Relaxed structures: RbScTe2

In RbScTe2, a fraction x of the Te atoms was replaced by Se. Every composition used one cell of 12 atoms with 6 of these sites, and the atoms and the lattice relaxed.

Rb3Sc3Te4Se2 (C2/m), relaxed in PBEsol:
{"group": "C2/m", "cell": {"a": 7.212, "b": 12.533, "c": 8.545, "beta": 106.87}, "sites": [["Rb", "2a", 0, 0, 0], ["Rb", "4g", 0, 0.346, 0], ["Sc", "2d", 0, 0.5, 0.5], ["Sc", "4h", 0, 0.1532, 0.5], ["Se", "4i", 0.2313, 0, 0.6758], ["Te", "8j", 0.2311, 0.3296, 0.6954]]}

Rb3Sc3Te4Se2 (C2/m), relaxed in r2SCAN+D3(BJ)-ATM:
{"group": "C2/m", "cell": {"a": 7.278, "b": 12.639, "c": 8.598, "beta": 106.89}, "sites": [["Rb", "2a", 0, 0, 0], ["Rb", "4g", 0, 0.3476, 0], ["Sc", "2d", 0, 0.5, 0.5], ["Sc", "4h", 0, 0.1538, 0.5], ["Se", "4i", 0.2301, 0, 0.6752], ["Te", "8j", 0.2317, 0.3299, 0.696]]}

RbScTeSe (P1), relaxed in PBEsol:
12
Lattice="3.5731 6.1877 -0.0026 -3.5604 6.1803 0.0189 -2.402 0.0082 8.0968" pbc="T T T"
Te -2.4 4.177 2.475
Te 1.209 6.195 2.469
Se -2.402 8.209 2.647
Sc -1.153 2.147 4.099
Sc -1.146 6.27 4.113
Sc -1.284 10.152 4.105
Se -0.019 4.157 5.525
Se 0.026 8.259 5.527
Te -3.583 6.132 5.686
Rb 1.105 6.273 8.028
Rb -2.301 3.964 8.085
Rb -2.425 8.336 8.055

RbScTeSe (P1), relaxed in r2SCAN+D3(BJ)-ATM:
12
Lattice="3.6029 6.2375 -0.0009 -3.5906 6.2304 0.0192 -2.4205 0.0095 8.1474" pbc="T T T"
Te -2.414 4.208 2.487
Te 1.211 6.246 2.484
Se -2.418 8.28 2.671
Sc -1.162 2.161 4.123
Sc -1.159 6.319 4.138
Sc -1.29 10.242 4.132
Se -0.016 4.188 5.557
Se 0.02 8.326 5.561
Te -3.61 6.186 5.733
Rb -2.306 3.977 8.131
Rb 1.109 6.335 8.082
Rb -2.45 8.416 8.106

Rb3Sc3TeSe5 (Cm), relaxed in PBEsol:
{"group": "Cm", "cell": {"a": 6.964, "b": 12.061, "c": 8.232, "beta": 106.43}, "sites": [["Rb", "2a", 0.0144, 0, 0.9964], ["Rb", "4b", 0.4904, 0.1742, 0.9939], ["Sc", "2a", 0.4896, 0, 0.5055], ["Sc", "4b", 0.0081, 0.1728, 0.5058], ["Se", "2a", 0.226, 0, 0.6876], ["Se", "4b", 0.231, 0.3368, 0.6878], ["Se", "4b", 0.2726, 0.167, 0.3185], ["Te", "2a", 0.2661, 0.5, 0.2983]]}

Rb3Sc3TeSe5 (Cm), relaxed in r2SCAN+D3(BJ)-ATM:
{"group": "Cm", "cell": {"a": 7.015, "b": 12.149, "c": 8.287, "beta": 106.43}, "sites": [["Rb", "2a", 0.0161, 0, 0.9962], ["Rb", "4b", 0.4895, 0.1751, 0.9942], ["Sc", "2a", 0.4902, 0, 0.5055], ["Sc", "4b", 0.0078, 0.1726, 0.5056], ["Se", "2a", 0.2269, 0, 0.6875], ["Se", "4b", 0.2304, 0.3366, 0.6877], ["Se", "4b", 0.2728, 0.167, 0.3193], ["Te", "2a", 0.2659, 0.5, 0.2974]]}

RbScSe2 (R-3m), relaxed in r2SCAN+D3(BJ)-ATM:
{"group": "R-3m", "cell": {"a": 3.997, "c": 23.544}, "sites": [["Rb", "3a", 0, 0, 0], ["Sc", "3b", 0, 0, 0.5], ["Se", "6c", 0, 0, 0.2292]]}
